Relaxed structures from a DFT study of an O vacancy in a stack of amorphous SiO2 between TiN(001) electrodes with 1.7 more O per nm²

They can include metastable forms and reference structures, such as a clean host or a free molecule. Learned potentials proposed many of the starting structures, and made any amorphous part.

A periodic cell (N65O91Si44Ti65), relaxed in r2SCAN:
265
Lattice="10.79 0 0 0 10.79 0 -0.142 -1.2255 29.3194" pbc="T T T"
N 3.211 2.707 0.039
N 4.878 5.181 0.031
N 2.375 6.896 0.024
Ti 4.414 7.322 0.043
N 3.988 9.343 0.033
N 8.229 10.189 0.042
N 1.531 0.226 0.103
Ti 3.61 0.578 0.084
N 5.725 1.041 0.099
Ti 7.813 1.397 0.107
N 9.908 1.877 0.094
Ti 9.559 3.974 0.084
N 0.755 4.361 0.05
N 9.013 6.046 0.137
N 6.563 7.712 0.094
N 10.667 8.531 0.126
Ti 1.177 2.294 0.192
Ti 2.796 4.777 0.154
Ti 8.624 8.133 0.202
Ti 10.271 10.616 0.212
N 3.648 0.632 2.139
Ti 5.717 1.052 2.146
N 7.787 1.48 2.14
Ti 3.29 2.705 2.147
N 5.321 3.131 2.107
N 9.439 3.957 2.142
N 2.814 4.793 2.134
Ti 4.919 5.197 2.126
N 6.962 5.609 2.111
N 0.319 6.448 2.149
N 4.459 7.269 2.129
N 1.977 8.936 2.146
Ti 4.028 9.348 2.143
N 6.121 9.766 2.132
Ti 1.582 0.167 2.196
Ti 9.856 1.909 2.197
N 1.164 2.296 2.159
Ti 0.703 4.407 2.184
Ti 9.024 6.001 2.184
Ti 2.396 6.914 2.161
Ti 6.51 7.667 2.172
N 8.618 8.107 2.182
Ti 10.742 8.494 2.209
Ti 8.181 10.202 2.187
N 10.275 10.597 2.188
Ti 7.365 3.548 2.257
Ti 3.659 0.639 4.224
Ti 2.814 4.791 4.248
Ti 6.943 5.63 4.247
N 1.576 0.213 4.288
N 5.71 1.045 4.264
Ti 7.779 1.442 4.29
N 9.87 1.882 4.309
Ti 1.173 2.294 4.304
N 3.232 2.709 4.257
Ti 5.28 3.131 4.302
N 7.381 3.55 4.276
Ti 9.47 3.97 4.255
N 0.74 4.379 4.289
N 4.885 5.204 4.255
N 9.034 6.029 4.295
Ti 0.328 6.45 4.293
N 2.389 6.871 4.277
Ti 4.463 7.276 4.271
N 6.537 7.696 4.284
Ti 8.618 8.105 4.306
N 10.705 8.504 4.293
N 4.054 9.354 4.277
Ti 6.139 9.756 4.284
N 8.2 10.171 4.29
Ti 10.272 10.574 4.292
Ti 1.978 8.936 4.353
Ti 9.866 1.893 6.344
N 10.281 -0.204 6.414
Ti 1.608 0.212 6.399
N 3.654 0.648 6.429
Ti 5.708 1.044 6.38
N 7.793 1.472 6.422
N 1.147 2.292 6.373
Ti 3.202 2.695 6.351
N 5.309 3.138 6.392
Ti 7.422 3.577 6.388
Ti 0.682 4.374 6.405
N 2.81 4.79 6.399
Ti 4.921 5.226 6.383
N 6.961 5.614 6.436
Ti 9.011 5.978 6.407
N 0.318 6.436 6.45
Ti 2.409 6.869 6.39
N 4.466 7.285 6.417
Ti 6.528 7.666 6.388
N 8.621 8.087 6.407
Ti 10.706 8.495 6.395
N 1.992 8.933 6.437
Ti 4.072 9.382 6.403
N 6.135 9.762 6.413
Ti 8.187 10.176 6.387
N 9.45 3.936 6.463
Ti 10.258 -0.347 8.429
Ti 7.731 1.444 8.414
Ti 1.251 2.296 8.387
N 3.223 2.747 8.391
Ti 5.282 3.149 8.364
N 0.72 4.316 8.444
Ti 2.833 4.781 8.416
N 6.536 7.679 8.449
Ti 8.61 8.066 8.401
N 1.589 0.21 8.48
N 5.739 1.076 8.517
N 7.369 3.553 8.512
N 4.87 5.212 8.527
N 9.017 6.034 8.541
N 2.433 6.86 8.497
Ti 4.46 7.286 8.456
N 10.695 8.486 8.544
Ti 2.005 8.96 8.457
N 4.057 9.41 8.495
N 8.224 10.17 8.474
Ti 0.364 6.45 8.641
Ti 6.155 9.781 8.572
Ti 3.699 0.711 8.714
Ti 9.381 4.097 8.809
Ti 6.891 5.643 8.765
N 9.819 1.774 9.018
O 6.349 9.62 10.438
O 1.147 2.092 10.525
O 0.622 6.089 10.468
O 3.633 1.43 10.587
Si 10.424 1.456 10.588
O 6.815 5.837 10.635
O 10.505 -0.215 10.683
O 9.328 4.149 10.715
O 2.645 4.102 10.876
O 4.183 8.036 10.911
O 1.801 8.828 10.937
Si 2.601 2.457 11.245
Si 1.524 5.222 11.46
Si 5.46 8.935 11.532
Si 0.673 9.724 11.717
O 8.547 7.526 11.791
Si 2.85 7.88 11.842
O 9.852 2.013 11.988
Si 7.164 6.643 11.964
Si 9.88 3.658 12.143
O 2.451 6.36 12.165
O 0.57 4.31 12.4
O 6.116 7.773 12.429
O 4.946 10.087 12.544
O 1.346 0.043 12.627
O 10.717 8.672 12.64
O 2.492 2.289 12.873
Si 9.395 7.917 13.116
O 7.301 5.728 13.3
O 3.045 8.559 13.304
O 9.101 3.933 13.535
Si 2.028 0.992 13.737
O 9.764 6.508 13.834
Si 4.099 9.685 13.854
Si 8.633 5.356 14.129
O 8.64 8.897 14.17
O 3.297 0.203 14.368
O 0.942 1.255 14.919
O 5.066 9.063 14.971
O 8.402 5.383 15.728
Si 8.809 9.188 15.767
O 10.051 -0.545 15.999
Si 0.521 0.462 16.288
O 7.312 9.612 16.316
O 9.331 7.81 16.437
Si 5.736 9.121 16.441
O 1.957 -0.083 16.838
Si 9.221 6.25 16.832
O 10.652 5.513 17.059
O 5.705 7.648 17.128
O 4.663 -0.702 17.253
O -0.021 1.433 17.46
Si 3.138 -0.622 17.81
O 2.525 8.723 18.173
O 1.991 6.085 18.347
O 8.509 6.232 18.271
Si 0.659 5.178 18.438
O 0.867 3.566 18.595
Si 5.73 7.243 18.72
Si 0.043 2.206 18.855
O 6.136 5.652 18.878
Si 2.668 7.384 19.049
O 3.277 0.386 19.12
O 4.223 7.174 19.318
O 9.368 2.231 19.52
O 6.557 8.419 19.453
O 7.295 0.412 19.613
O 10.532 5.527 19.733
O 6.87 3.099 19.81
Si 9.042 6.163 19.796
O 0.998 1.333 20.003
Si 7.86 1.818 20.135
Si 6.571 4.679 20.102
O 9.222 7.618 20.396
Si 6.398 9.882 20.437
O 1.912 7.665 20.464
Si 2.746 0.782 20.559
O 7.989 5.276 20.649
O 10.136 -0.811 20.708
O 2.553 5.131 20.909
Si 0.404 0.244 21.212
O 5.368 4.816 21.188
O 1.922 -0.301 21.446
Si 9.108 8.867 21.383
O 3.479 1.81 21.546
O 7.653 9.47 21.53
Si 2.114 6.572 21.631
O 8.101 1.695 21.757
Si 3.936 5.129 21.833
O 10.658 1.184 22.365
O 3.577 6.633 22.414
O 0.842 6.538 22.581
O 9.751 8.411 22.811
Si 9.199 1.64 22.932
O 3.646 4.047 22.974
Si 3.624 2.452 23.089
O 9.19 5.839 23.157
O 9.448 3.152 23.439
Si 10.311 6.999 23.388
O 7.069 4.126 23.712
O 5.104 2.166 23.753
O 2.272 2.093 23.921
Si 8.652 4.495 23.889
O 8.888 0.56 24.115
Si 6.087 3.157 24.611
O -0.02 7.224 24.923
O 3.855 0.155 25.107
O 1.748 9.254 25.063
Si 1.382 2.182 25.29
O 9.034 4.774 25.428
Si 9.631 0.216 25.54
O 0.244 1.044 25.455
O 0.628 3.584 25.513
O 5.099 4.135 25.454
O 4.107 8.249 25.521
O 7.092 2.404 25.643
O 6.246 6.58 25.556
Si 3.202 9.554 25.678
Si 0.544 8.442 25.838
O 10.072 9.494 25.94
Si 10.177 4.182 26.392
Si 5.757 5.251 26.41
Si 5.26 7.57 26.41
O 2.45 1.968 26.505
Si 3.714 0.944 26.567
O 8.563 0.629 26.709
Si 7.901 2.121 27.027
O 3.224 -0.543 27.235
O 4.96 1.617 27.25
O 9.346 2.978 27.193
O 4.609 6.194 27.217
O 1.222 7.976 27.222
O 6.845 4.608 27.359
O -0.027 5.236 27.412
O 5.971 8.594 27.371
N 7.337 2.165 28.673
Ti 1.71 7.735 29.059
Ti 5.087 1.867 29.174
Ti 6.816 4.499 29.272
Ti 0.174 5.257 29.273
Ti 6.042 8.543 29.274

A periodic cell (N65O91Si44Ti65), relaxed in r2SCAN:
265
Lattice="10.79 0 0 0 10.79 0 -0.142 -1.2255 29.3194" pbc="T T T"
N 3.243 2.693 0.039
N 4.912 5.167 0.029
N 2.404 6.886 0.024
Ti 4.44 7.314 0.044
N 4.013 9.331 0.035
N 8.257 10.178 0.048
N 1.558 0.21 0.103
Ti 3.637 0.564 0.086
N 5.753 1.03 0.109
Ti 7.838 1.384 0.12
N 9.938 1.861 0.095
Ti 9.592 3.959 0.088
N 0.787 4.348 0.054
N 9.044 6.034 0.141
N 6.593 7.703 0.101
N 10.696 8.518 0.125
Ti 1.208 2.281 0.191
Ti 2.828 4.762 0.152
Ti 8.654 8.121 0.205
Ti 10.298 10.604 0.214
N 3.673 0.619 2.14
N 7.814 1.468 2.147
Ti 3.317 2.694 2.148
N 5.348 3.119 2.11
N 9.467 3.944 2.144
N 2.842 4.78 2.133
Ti 4.947 5.184 2.125
N 6.99 5.598 2.115
N 4.485 7.257 2.129
N 2.002 8.923 2.15
Ti 4.051 9.334 2.146
N 6.147 9.754 2.137
Ti 1.608 0.153 2.198
Ti 5.741 1.04 2.153
Ti 9.884 1.897 2.2
N 1.192 2.283 2.159
Ti 0.732 4.395 2.186
Ti 9.052 5.988 2.187
N 0.346 6.435 2.15
Ti 2.423 6.902 2.161
Ti 6.536 7.655 2.177
N 8.646 8.094 2.184
Ti 10.771 8.482 2.211
Ti 8.209 10.189 2.193
N 10.302 10.584 2.19
Ti 7.391 3.537 2.263
Ti 3.682 0.627 4.225
Ti 2.838 4.778 4.247
N 1.599 0.2 4.289
N 5.733 1.033 4.267
Ti 7.803 1.43 4.292
N 9.894 1.87 4.311
Ti 1.197 2.282 4.305
N 3.255 2.697 4.258
Ti 5.302 3.119 4.305
N 7.404 3.538 4.279
Ti 9.495 3.958 4.255
N 0.764 4.367 4.29
N 4.909 5.192 4.255
Ti 6.967 5.619 4.251
N 9.059 6.017 4.298
Ti 0.351 6.438 4.295
N 2.413 6.859 4.277
Ti 4.486 7.264 4.272
N 6.56 7.684 4.286
Ti 8.643 8.093 4.308
N 10.729 8.492 4.294
N 4.076 9.342 4.278
Ti 6.162 9.744 4.285
N 8.224 10.159 4.293
Ti 10.296 10.562 4.294
Ti 2 8.924 4.355
Ti 9.887 1.882 6.344
N 10.302 -0.216 6.415
Ti 1.627 0.2 6.401
N 3.673 0.636 6.43
Ti 5.728 1.033 6.38
N 7.814 1.46 6.424
N 1.167 2.28 6.374
Ti 3.221 2.683 6.351
N 5.329 3.127 6.393
Ti 7.444 3.564 6.388
Ti 0.701 4.361 6.406
N 2.83 4.777 6.4
Ti 4.941 5.214 6.382
N 6.981 5.603 6.438
Ti 9.033 5.966 6.408
Ti 2.428 6.857 6.391
N 4.486 7.273 6.418
Ti 6.547 7.656 6.387
N 8.641 8.075 6.408
Ti 10.726 8.484 6.396
N 2.012 8.921 6.438
Ti 4.091 9.37 6.403
N 6.155 9.751 6.413
Ti 8.208 10.165 6.389
N 9.47 3.924 6.463
N 0.339 6.424 6.451
Ti 7.75 1.434 8.416
Ti 1.267 2.283 8.39
N 3.24 2.735 8.39
Ti 5.3 3.137 8.364
N 0.737 4.302 8.443
Ti 2.853 4.768 8.418
N 6.554 7.672 8.447
Ti 8.63 8.056 8.402
Ti 10.275 10.434 8.432
N 1.606 0.198 8.482
N 5.758 1.065 8.515
N 7.388 3.541 8.513
N 4.886 5.2 8.524
N 9.036 6.022 8.542
N 2.45 6.847 8.497
Ti 4.476 7.275 8.456
N 10.712 8.475 8.543
Ti 2.018 8.947 8.457
N 4.074 9.399 8.492
N 8.241 10.159 8.477
Ti 0.381 6.436 8.641
Ti 6.174 9.77 8.571
Ti 3.717 0.697 8.711
Ti 9.395 4.086 8.825
Ti 6.909 5.632 8.75
N 9.832 1.768 9.024
O 6.347 9.619 10.438
O 1.16 2.076 10.527
O 0.633 6.065 10.466
O 3.652 1.412 10.576
Si 10.434 1.45 10.596
O 6.823 5.833 10.616
O 10.503 -0.224 10.68
O 9.336 4.142 10.728
O 2.657 4.081 10.87
O 4.175 8.029 10.894
O 1.775 8.781 10.924
Si 2.619 2.436 11.24
Si 1.536 5.196 11.458
Si 5.449 8.929 11.522
Si 0.671 9.704 11.707
O 8.542 7.529 11.785
Si 2.843 7.854 11.825
Si 7.16 6.639 11.945
O 9.863 2.01 11.998
Si 9.886 3.656 12.162
O 2.469 6.331 12.156
O 0.583 4.296 12.407
O 6.106 7.763 12.411
O 4.92 10.075 12.534
O 1.401 0.025 12.567
O 10.696 8.695 12.662
O 2.526 2.267 12.867
Si 9.366 7.939 13.122
O 7.284 5.709 13.267
O 3.026 8.533 13.286
O 9.11 3.951 13.554
Si 2.036 0.965 13.712
Si 4.077 9.655 13.841
O 9.722 6.535 13.858
Si 8.6 5.369 14.135
O 8.584 8.931 14.146
O 3.278 0.162 14.383
O 0.912 1.228 14.841
O 5.054 9.011 14.939
O 8.291 5.428 15.722
Si 8.745 9.239 15.743
O 10.006 -0.528 15.98
Si 0.429 0.553 16.25
O 7.247 9.691 16.295
O 9.219 7.855 16.427
Si 5.674 9.179 16.419
Si 9.089 6.303 16.841
O 1.838 0.082 16.943
O 10.496 5.543 17.082
O 4.542 -0.678 17.164
O 10.535 1.66 17.193
O 5.707 7.742 17.189
Si 3.037 -0.578 17.826
O 2.396 8.73 18.061
O 1.841 6.062 18.338
O 8.382 6.343 18.286
Si 0.473 5.2 18.475
Si 10.519 2.172 18.722
O 0.52 3.597 18.701
Si 5.556 7.343 18.757
O 6.068 5.813 18.989
Si 2.49 7.405 18.972
O 3.349 0.259 19.197
O 8.963 2.232 19.226
O 4.043 7.184 19.254
O 0.54 1.115 19.643
O 6.148 8.649 19.569
O 6.792 0.584 19.787
O 10.425 5.756 19.761
Si 8.909 6.306 19.818
O 6.651 3.219 19.994
Si 7.658 1.933 20.166
Si 6.461 4.824 20.222
O 1.817 7.713 20.418
O 8.892 7.781 20.418
Si 6.201 -0.792 20.522
O 7.929 5.347 20.684
Si 3.586 0.146 20.82
O 2.426 5.175 20.94
O 10.119 -0.821 20.962
Si 0.531 0.277 21.036
O 2.041 -0.3 21.309
O 5.276 5.071 21.29
Si 8.94 8.978 21.488
Si 1.974 6.634 21.61
O 7.439 9.628 21.57
O 3.796 1.525 21.696
O 8.203 1.706 21.689
Si 3.791 5.165 21.889
O 0.048 1.296 22.203
O 0.661 6.709 22.493
O 3.382 6.652 22.498
Si 9.381 1.659 22.812
O 3.634 3.941 22.894
O 9.415 8.398 22.929
Si 3.716 2.35 23.103
O 9.13 5.825 23.174
O 9.531 3.164 23.378
Si 10.17 7.043 23.409
O 7.112 4.079 23.709
O 2.347 2.039 23.934
O 5.163 2.149 23.856
Si 8.69 4.449 23.886
O 9.058 0.568 23.998
Si 6.14 3.159 24.655
O -0.045 7.22 24.913
O 1.788 9.21 25.047
O 3.899 0.119 25.105
Si 1.46 2.168 25.287
O 9.087 4.712 25.423
Si 9.711 0.219 25.468
O 0.329 1.03 25.467
O 0.698 3.568 25.515
O 5.153 4.165 25.464
O 4.149 8.233 25.52
O 6.307 6.6 25.577
O 7.152 2.422 25.678
Si 3.23 9.527 25.679
Si 0.564 8.424 25.818
O 10.115 9.494 25.892
Si 10.24 4.15 26.391
Si 5.813 5.27 26.425
Si 5.305 7.579 26.422
O 2.522 1.964 26.511
O 8.629 0.62 26.626
Si 3.765 0.918 26.562
Si 7.979 2.089 27.026
O 3.249 -0.563 27.232
O 9.417 2.95 27.211
O 4.656 6.203 27.226
O 1.235 7.96 27.21
O 5.015 1.577 27.251
O 6.899 4.624 27.373
O 0.014 5.219 27.41
O 6 8.613 27.383
N 7.394 2.129 28.662
Ti 1.731 7.723 29.043
Ti 5.12 1.849 29.17
Ti 6.848 4.495 29.275
Ti 0.203 5.243 29.271
Ti 6.072 8.534 29.286

A periodic cell (N65O91Si44Ti65, net moment 0.3 μB), relaxed in HSE06:
265
Lattice="10.79 0 0 0 10.79 0 -0.142 -1.2255 29.3194" pbc="T T T"
Ti 7.007 5.777 0.006
Ti 0.343 6.468 0.016
Ti 6.251 9.739 0.026
N 1.547 0.195 0.139
Ti 3.636 0.545 0.143
N 3.236 2.681 0.058
Ti 9.618 3.913 0.125
N 0.785 4.329 0.096
N 4.901 5.155 0.077
N 2.395 6.901 0.055
Ti 4.376 7.322 0.082
N 6.602 7.704 0.145
N 3.977 9.315 0.066
N 8.264 10.18 0.063
N 5.759 1.026 0.15
Ti 7.801 1.361 0.162
N 9.942 1.858 0.152
Ti 1.234 2.287 0.235
Ti 2.816 4.736 0.205
N 9.028 6.034 0.178
N 10.699 8.517 0.164
Ti 8.662 8.15 0.25
Ti 10.28 10.607 0.28
N 5.342 3.115 2.139
N 9.456 3.939 2.147
N 6.988 5.596 2.119
N 4.485 7.244 2.138
Ti 1.63 0.126 2.225
N 3.676 0.617 2.155
Ti 5.715 1.031 2.175
N 7.807 1.465 2.171
N 1.19 2.277 2.178
Ti 3.318 2.692 2.165
Ti 0.702 4.396 2.222
N 2.837 4.775 2.157
Ti 4.966 5.18 2.151
Ti 9.032 5.967 2.22
N 0.338 6.426 2.162
Ti 2.426 6.91 2.203
Ti 6.519 7.634 2.217
N 8.648 8.091 2.207
N 1.995 8.916 2.187
Ti 4.03 9.329 2.176
N 6.14 9.748 2.155
Ti 8.202 10.194 2.213
N 10.299 10.583 2.22
Ti 9.882 1.912 2.252
Ti 7.39 3.533 2.292
Ti 0.006 8.476 2.25
Ti 3.692 0.633 4.191
Ti 9.512 3.939 4.239
Ti 2.833 4.744 4.229
N 4.902 5.19 4.25
Ti 6.962 5.629 4.241
N 1.592 0.198 4.297
N 5.728 1.024 4.269
Ti 7.787 1.395 4.319
N 9.893 1.864 4.319
Ti 1.234 2.277 4.345
N 3.252 2.682 4.27
Ti 5.262 3.128 4.322
N 7.402 3.534 4.287
N 0.762 4.361 4.306
N 9.062 6.014 4.301
Ti 0.353 6.448 4.278
N 2.401 6.863 4.289
Ti 4.459 7.248 4.271
N 6.552 7.683 4.289
Ti 8.642 8.127 4.34
N 10.727 8.488 4.298
N 4.071 9.338 4.289
Ti 6.195 9.722 4.269
N 8.22 10.159 4.309
Ti 10.26 10.541 4.276
Ti 1.983 8.944 4.404
Ti 9.861 1.886 6.324
Ti 3.212 2.655 6.347
N 10.29 -0.22 6.424
Ti 1.647 0.179 6.387
N 3.677 0.643 6.423
Ti 5.743 1.041 6.381
N 7.804 1.455 6.406
N 1.155 2.274 6.372
N 5.329 3.119 6.374
Ti 7.462 3.565 6.365
Ti 0.67 4.369 6.394
N 2.827 4.767 6.399
Ti 4.96 5.193 6.36
N 6.975 5.602 6.436
Ti 9.008 5.946 6.373
N 0.337 6.419 6.447
Ti 2.446 6.878 6.361
N 4.484 7.262 6.404
Ti 6.526 7.645 6.364
N 8.637 8.065 6.391
Ti 10.739 8.476 6.383
N 2.01 8.913 6.437
Ti 4.074 9.376 6.384
N 6.157 9.746 6.404
Ti 8.19 10.156 6.381
N 9.472 3.92 6.456
Ti 5.278 3.15 8.329
Ti 7.748 1.414 8.38
Ti 1.299 2.262 8.355
N 3.252 2.735 8.385
N 0.735 4.295 8.403
Ti 2.853 4.756 8.38
Ti 4.48 7.229 8.409
N 6.54 7.67 8.418
Ti 8.63 8.064 8.36
Ti 2.016 8.971 8.412
Ti 10.243 10.411 8.423
N 1.604 0.193 8.463
N 5.751 1.056 8.497
N 7.399 3.541 8.476
N 4.885 5.207 8.505
N 9.04 6.011 8.51
N 2.454 6.839 8.451
N 10.708 8.472 8.531
N 4.075 9.399 8.458
N 8.232 10.154 8.464
Ti 0.382 6.448 8.609
Ti 6.159 9.745 8.554
Ti 3.744 0.723 8.713
Ti 6.91 5.64 8.719
Ti 9.391 4.111 8.797
N 9.823 1.758 8.992
O 0.659 6.056 10.416
O 6.316 9.603 10.408
O 1.155 2.086 10.494
O 3.64 1.412 10.561
Si 10.431 1.458 10.56
O 6.839 5.842 10.576
O 10.503 -0.215 10.654
O 9.345 4.139 10.681
O 2.659 4.079 10.861
O 4.144 8.036 10.884
O 1.754 8.78 10.932
Si 2.608 2.437 11.222
Si 1.538 5.198 11.433
Si 5.426 8.919 11.501
Si 0.654 9.713 11.697
O 8.517 7.546 11.778
Si 2.824 7.858 11.825
Si 7.149 6.638 11.917
O 9.855 2.018 11.959
Si 9.882 3.66 12.12
O 2.451 6.334 12.148
O 0.572 4.304 12.371
O 6.08 7.745 12.377
O 4.92 10.065 12.52
O 1.38 0.031 12.559
O 10.662 8.716 12.646
O 2.512 2.264 12.846
Si 9.338 7.957 13.111
O 7.271 5.704 13.235
O 3.023 8.533 13.284
O 9.101 3.963 13.504
Si 2.028 0.966 13.697
O 9.697 6.55 13.836
Si 4.075 9.657 13.828
Si 8.589 5.372 14.099
O 8.57 8.951 14.14
O 3.276 0.168 14.355
O 0.914 1.222 14.835
O 5.051 9.027 14.931
O 8.295 5.42 15.687
Si 8.735 9.252 15.735
O 10.003 -0.526 15.979
Si 0.429 0.553 16.244
O 7.241 9.709 16.286
O 9.198 7.859 16.405
Si 5.668 9.199 16.41
Si 9.089 6.303 16.801
O 1.835 0.086 16.94
O 10.507 5.565 17.038
O 4.532 -0.664 17.151
O 10.537 1.664 17.179
O 5.705 7.767 17.184
Si 3.037 -0.56 17.828
O 2.392 8.756 18.084
O 8.382 6.318 18.243
O 1.838 6.081 18.317
Si 0.47 5.218 18.436
Si 10.518 2.188 18.701
O 0.509 3.617 18.665
Si 5.548 7.37 18.749
O 6.077 5.851 18.992
Si 2.486 7.415 18.968
O 3.368 0.281 19.191
O 8.964 2.241 19.2
O 4.037 7.186 19.229
O 0.541 1.144 19.632
O 6.12 8.681 19.559
O 10.425 5.777 19.717
O 6.789 0.618 19.791
Si 8.913 6.332 19.77
O 6.677 3.257 19.982
Si 7.668 1.961 20.153
Si 6.48 4.859 20.216
O 8.903 7.824 20.328
O 1.826 7.697 20.423
Si 6.201 -0.764 20.511
O 7.943 5.396 20.669
Si 3.604 0.167 20.814
O 10.137 -0.804 20.946
O 2.461 5.163 20.931
Si 0.542 0.299 21.018
O 2.053 -0.275 21.285
O 5.301 5.093 21.29
Si 8.954 8.985 21.439
O 7.454 9.635 21.535
Si 1.983 6.608 21.603
O 3.821 1.518 21.725
O 8.227 1.737 21.669
Si 3.816 5.165 21.887
O 0.06 1.312 22.187
O 0.661 6.65 22.473
O 3.383 6.641 22.498
Si 9.396 1.677 22.797
O 3.674 3.941 22.889
O 9.43 8.366 22.862
Si 3.746 2.356 23.124
O 9.127 5.819 23.215
O 9.547 3.169 23.387
Si 10.181 7.028 23.386
O 7.134 4.07 23.768
O 5.185 2.155 23.886
Si 8.71 4.441 23.928
O 9.067 0.579 23.972
O 2.382 2.063 23.964
Si 6.155 3.155 24.704
O -0.016 7.237 24.878
O 1.826 9.202 25.075
O 3.925 0.116 25.157
Si 1.48 2.167 25.304
Si 9.728 0.228 25.435
O 0.345 1.032 25.426
O 5.163 4.161 25.505
O 9.12 4.691 25.463
O 0.72 3.56 25.564
O 6.314 6.588 25.645
O 4.175 8.228 25.567
O 7.151 2.416 25.735
Si 3.26 9.524 25.717
Si 0.572 8.433 25.8
O 10.129 9.501 25.839
Si 10.262 4.133 26.444
O 2.512 1.935 26.543
Si 5.808 5.259 26.479
Si 5.315 7.57 26.483
O 8.668 0.62 26.607
Si 3.764 0.907 26.613
Si 8.004 2.062 27.06
O 1.194 7.963 27.217
O 3.257 -0.577 27.27
O 4.999 1.578 27.311
O 9.432 2.936 27.259
O 4.653 6.194 27.277
O 6.881 4.613 27.435
O 6.003 8.596 27.448
O 0.026 5.19 27.474
N 7.427 2.068 28.691
Ti 1.692 7.728 29.019
Ti 5.082 1.855 29.216
